Relaxed crystal structures

SrMo2O4 (P42/mmc), relaxed in r2SCAN:
{"group": "P4_2/mmc", "cell": {"a": 6.463, "c": 5.468}, "sites": [["Sr", "2c", 0, 0.5, 0], ["Mo", "4j", 0.1714, 0, 0], ["O", "8n", 0.2214, 0.2214, 0.25]]}

SrMo2O4 (P21/m), relaxed in r2SCAN:
{"group": "P2_1/m", "cell": {"a": 5.7, "b": 12.553, "c": 5.07, "beta": 90.34}, "sites": [["Sr", "2e", 0.1302, 0.25, 0.3015], ["Sr", "2e", 0.6174, 0.25, 0.8471], ["Mo", "4f", 0.1061, 0.0008, 0.2179], ["Mo", "4f", 0.6412, 0.0039, 0.2116], ["O", "4f", 0.8805, 0.1189, 0.069], ["O", "4f", 0.3705, 0.1105, 0.0872], ["O", "4f", 0.1226, 0.0939, 0.5754], ["O", "4f", 0.6278, 0.084, 0.586]]}

SrMo2O4 (P-1), relaxed in r2SCAN:
{"group": "P-1", "cell": {"a": 5.711, "b": 5.063, "c": 6.486, "alpha": 83.22, "beta": 103.43, "gamma": 90.29}, "sites": [["Sr", "2i", 0.2601, 0.2245, 0.5141], ["Mo", "2i", 0.1057, 0.2183, 0.0026], ["Mo", "2i", 0.6437, 0.2107, 0.0072], ["O", "2i", 0.9446, 0.0338, 0.238], ["O", "2i", 0.4266, 0.0583, 0.2209], ["O", "2i", 0.1726, 0.5467, 0.1915], ["O", "2i", 0.6718, 0.5602, 0.1645]]}

SrMo2O4 (P4/mmm), relaxed in r2SCAN:
{"group": "P4/mmm", "cell": {"a": 4.064, "c": 15.692}, "sites": [["Mo", "2f", 0, 0.5, 0], ["O", "1a", 0, 0, 0], ["Mo", "2h", 0.5, 0.5, 0.1231], ["O", "4i", 0, 0.5, 0.1326], ["Sr", "2g", 0, 0, 0.2498], ["O", "2h", 0.5, 0.5, 0.2519], ["Mo", "2h", 0.5, 0.5, 0.3769], ["O", "4i", 0, 0.5, 0.3768], ["Sr", "1b", 0, 0, 0.5], ["O", "1d", 0.5, 0.5, 0.5]]}

SrMo2O4 (P4/mmm), no spin, relaxed in r2SCAN:
{"group": "P4/mmm", "cell": {"a": 4.037, "c": 15.751}, "sites": [["Mo", "2f", 0, 0.5, 0], ["O", "1a", 0, 0, 0], ["Mo", "2h", 0.5, 0.5, 0.1224], ["O", "4i", 0, 0.5, 0.1328], ["Sr", "2g", 0, 0, 0.248], ["O", "2h", 0.5, 0.5, 0.2517], ["Mo", "2h", 0.5, 0.5, 0.377], ["O", "4i", 0, 0.5, 0.3771], ["Sr", "1b", 0, 0, 0.5], ["O", "1d", 0.5, 0.5, 0.5]]}

SrMo2O4 (P4/mmm), relaxed in r2SCAN:
{"group": "P4/mmm", "cell": {"a": 4.048, "c": 47.67}, "sites": [["Mo", "2f", 0, 0.5, 0], ["O", "1a", 0, 0, 0], ["Mo", "2h", 0.5, 0.5, 0.043], ["O", "4i", 0, 0.5, 0.0439], ["Mo", "4i", 0, 0.5, 0.0884], ["O", "2g", 0, 0, 0.0881], ["Mo", "2h", 0.5, 0.5, 0.1286], ["O", "4i", 0, 0.5, 0.132], ["Sr", "2g", 0, 0, 0.1707], ["O", "2h", 0.5, 0.5, 0.1715], ["Mo", "2h", 0.5, 0.5, 0.2125], ["O", "4i", 0, 0.5, 0.2126], ["Sr", "2g", 0, 0, 0.2532], ["O", "2h", 0.5, 0.5, 0.2533], ["Mo", "2h", 0.5, 0.5, 0.2942], ["O", "4i", 0, 0.5, 0.2943], ["Sr", "2g", 0, 0, 0.3354], ["O", "2h", 0.5, 0.5, 0.3355], ["Mo", "2h", 0.5, 0.5, 0.3768], ["O", "4i", 0, 0.5, 0.3767], ["Sr", "2g", 0, 0, 0.4177], ["O", "2h", 0.5, 0.5, 0.4178], ["Mo", "2h", 0.5, 0.5, 0.4588], ["O", "4i", 0, 0.5, 0.4589], ["Sr", "1b", 0, 0, 0.5], ["O", "1d", 0.5, 0.5, 0.5]]}

SrMo2O4 (P21/m), relaxed in r2SCAN:
{"group": "P2_1/m", "cell": {"a": 8.549, "b": 5.67, "c": 8.422, "beta": 101.13}, "sites": [["Sr", "2e", 0.5747, 0.25, 0.1868], ["Sr", "2e", 0.343, 0.25, 0.5534], ["Mo", "2e", 0.083, 0.25, 0.854], ["Mo", "2e", 0.9214, 0.25, 0.1204], ["Mo", "4f", 0.215, 0.027, 0.1675], ["O", "4f", 0.1862, 0.0004, 0.7487], ["O", "4f", 0.407, 0.0036, 0.3238], ["O", "2e", 0.3093, 0.25, 0.0232], ["O", "2e", 0.7056, 0.25, 0.9584], ["O", "2e", 0.1189, 0.25, 0.3131], ["O", "2e", 0.8823, 0.25, 0.7137]]}

SrMo2O4 (P21/m), relaxed in r2SCAN:
{"group": "P2_1/m", "cell": {"a": 8.815, "b": 5.614, "c": 8.716, "beta": 83.01}, "sites": [["Sr", "2e", 0.5194, 0.25, 0.191], ["Sr", "2e", 0.1954, 0.75, 0.5073], ["Mo", "2e", 0.1203, 0.25, 0.8632], ["Mo", "2e", 0.8899, 0.25, 0.1116], ["Mo", "4f", 0.1659, 0.0265, 0.157], ["O", "4f", 0.2426, -0.012, 0.7501], ["O", "4f", 0.3057, 0.0029, 0.298], ["O", "2e", 0.2995, 0.25, 0.0149], ["O", "2e", 0.722, 0.25, 0.9707], ["O", "2e", 0.0286, 0.25, 0.2941], ["O", "2e", 0.9638, 0.25, 0.7178]]}

SrMo2O4 (P-1), relaxed in r2SCAN:
{"group": "P-1", "cell": {"a": 5.714, "b": 10.118, "c": 6.478, "alpha": 81.79, "beta": 102.72, "gamma": 90.47}, "sites": [["Sr", "2i", 0.263, 0.1174, 0.5063], ["Sr", "2i", 0.2448, 0.6101, 0.5049], ["Mo", "2i", 0.103, 0.1107, 0.0003], ["Mo", "2i", 0.6463, 0.1024, 0.0117], ["Mo", "2i", 0.6058, 0.6118, 0.0023], ["Mo", "2i", 0.145, 0.6039, 0.0026], ["O", "2i", 0.9457, 0.0123, 0.2399], ["O", "2i", 0.4211, 0.0253, 0.2209], ["O", "2i", 0.4329, 0.5139, 0.2359], ["O", "2i", 0.9262, 0.5303, 0.2199], ["O", "2i", 0.1607, 0.279, 0.1686], ["O", "2i", 0.6775, 0.2671, 0.1943], ["O", "2i", 0.1814, 0.7698, 0.1848], ["O", "2i", 0.6603, 0.7795, 0.1654]]}

SrMo2Tc2O8 (P1), no spin, relaxed in r2SCAN:
{"group": "P1", "cell": {"a": 5.624, "b": 4.963, "c": 6.522, "alpha": 75.39, "beta": 90.17, "gamma": 90.01}, "sites": [["Sr", "1a", 0.212, 0.752, 0.507], ["Mo", "1a", 0.1683, 0.2729, 0.0028], ["Mo", "1a", 0.9532, 0.8471, 0.99], ["Tc", "1a", 0.7021, 0.2716, 0.0041], ["Tc", "1a", 0.4247, 0.8505, 0.99], ["O", "1a", 0.9427, 0.0485, 0.2252], ["O", "1a", 0.1837, 1.0733, 0.7657], ["O", "1a", 0.4348, 0.0849, 0.2048], ["O", "1a", 0.6893, 1.0351, 0.7922], ["O", "1a", 0.1831, 0.5775, 0.1773], ["O", "1a", 0.9435, 0.543, 0.816], ["O", "1a", 0.6914, 0.5978, 0.1487], ["O", "1a", 0.4323, 0.5277, 0.839]]}

SrMo2O4 (P1), relaxed in r2SCAN:
{"group": "P1", "cell": {"a": 5.721, "b": 5.069, "c": 7.167, "alpha": 104.05, "beta": 64.99, "gamma": 90.17}, "sites": [["Sr", "1a", 0.866, 0.449, 0.516], ["Sr", "1a", 0.3779, 0.0294, 0.4783], ["Mo", "1a", 0.1196, 0.2194, -0.0015], ["Mo", "1a", 0.9135, 0.7798, 0.9921], ["Mo", "1a", 0.6515, 0.2142, 0.0024], ["Mo", "1a", 0.3721, 0.7868, 0.9926], ["O", "1a", 0.7718, 0.1514, 0.2332], ["O", "1a", 0.2619, 0.8386, 0.7645], ["O", "1a", 0.2662, 0.1704, 0.2176], ["O", "1a", 0.7586, 0.8514, 0.7822], ["O", "1a", 0.0333, 0.6356, 0.1884], ["O", "1a", 0.9964, 0.3549, 0.7966], ["O", "1a", 0.5568, 0.643, 0.1575], ["O", "1a", 0.4752, 0.3515, 0.8202]]}

SrMo2O4 (Pmmn), relaxed in r2SCAN:
{"group": "Pmmn", "origin": 2, "cell": {"a": 12.8, "b": 5.622, "c": 4.876}, "sites": [["Sr", "2a", 0.25, 0.25, 0.5426], ["Sr", "2b", 0.25, 0.75, 0.1323], ["Mo", "4c", 0, 0, 0], ["Mo", "4f", -0.0018, 0.25, 0.4991], ["O", "8g", 0.1082, 0.0013, 0.334], ["O", "4f", 0.1041, 0.25, 0.8418], ["O", "4f", 0.8942, 0.25, 0.1753]]}

SrMo2O4 (P-1), relaxed in r2SCAN+rVV10:
{"group": "P-1", "cell": {"a": 5.695, "b": 10.089, "c": 6.459, "alpha": 81.78, "beta": 102.71, "gamma": 90.47}, "sites": [["Sr", "2i", 0.2634, 0.1177, 0.5064], ["Sr", "2i", 0.2447, 0.6102, 0.505], ["Mo", "2i", 0.1032, 0.1108, 0.0004], ["Mo", "2i", 0.6461, 0.1025, 0.0119], ["Mo", "2i", 0.606, 0.6119, 0.0021], ["Mo", "2i", 0.1448, 0.6041, 0.0025], ["O", "2i", 0.9461, 0.0121, 0.2405], ["O", "2i", 0.4212, 0.0252, 0.2216], ["O", "2i", 0.4328, 0.514, 0.2364], ["O", "2i", 0.9265, 0.5304, 0.2204], ["O", "2i", 0.161, 0.279, 0.1698], ["O", "2i", 0.6776, 0.2664, 0.1953], ["O", "2i", 0.1816, 0.7698, 0.1855], ["O", "2i", 0.6606, 0.7789, 0.1663]]}

SrMo2O4 (P4/mmm), relaxed in r2SCAN+rVV10:
{"group": "P4/mmm", "cell": {"a": 4.054, "c": 15.647}, "sites": [["Mo", "2f", 0, 0.5, 0], ["O", "1a", 0, 0, 0], ["Mo", "2h", 0.5, 0.5, 0.123], ["O", "4i", 0, 0.5, 0.133], ["Sr", "2g", 0, 0, 0.2498], ["O", "2h", 0.5, 0.5, 0.2518], ["Mo", "2h", 0.5, 0.5, 0.3768], ["O", "4i", 0, 0.5, 0.3767], ["Sr", "1b", 0, 0, 0.5], ["O", "1d", 0.5, 0.5, 0.5]]}

SrMo2O4 (P4/mbm), relaxed in r2SCAN:
{"group": "P4/mbm", "cell": {"a": 5.754, "c": 15.665}, "sites": [["Sr", "2c", 0, 0.5, 0.5], ["Sr", "4f", 0, 0.5, 0.2503], ["Mo", "4e", 0, 0, 0.1227], ["Mo", "4e", 0, 0, 0.3767], ["Mo", "4g", 0.2501, 0.7501, 0], ["O", "2b", 0, 0, 0.5], ["O", "2d", 0, 0.5, 0], ["O", "4e", 0, 0, 0.2515], ["O", "8k", 0.236, 0.736, 0.3765], ["O", "8k", 0.2506, 0.7506, 0.1324]]}

SrMo2O4 (P-1), relaxed in r2SCAN:
{"group": "P-1", "cell": {"a": 7.823, "b": 8.314, "c": 9.363, "alpha": 105.49, "beta": 99, "gamma": 109.57}, "sites": [["Sr", "2i", 0.0602, 0.0757, 0.2531], ["Sr", "2i", 0.3791, 0.9619, 0.6482], ["Sr", "2i", 0.404, 0.1818, 0.03], ["Mo", "2i", 0.043, 0.4398, 0.6514], ["Mo", "2i", 0.1179, 0.6966, 0.925], ["Mo", "2i", 0.1353, 0.3683, 0.9011], ["Mo", "2i", 0.2008, 0.6227, 0.1874], ["Mo", "2i", 0.3451, 0.517, 0.4655], ["Mo", "2i", 0.4205, 0.4197, 0.6987], ["O", "2i", 0.036, 0.1703, 0.9917], ["O", "2i", 0.092, 0.7973, 0.2999], ["O", "2i", 0.1097, 0.4086, 0.2727], ["O", "2i", 0.1716, 0.6361, 0.5495], ["O", "2i", 0.1849, 0.2976, 0.5213], ["O", "2i", 0.238, 0.8888, 0.8425], ["O", "2i", 0.275, 0.2202, 0.7837], ["O", "2i", 0.2965, 0.5697, 0.8278], ["O", "2i", 0.3376, 0.837, 0.1166], ["O", "2i", 0.3626, 0.4882, 0.1004], ["O", "2i", 0.435, 0.3308, 0.3336], ["O", "2i", 0.4482, 0.7449, 0.3973]]}
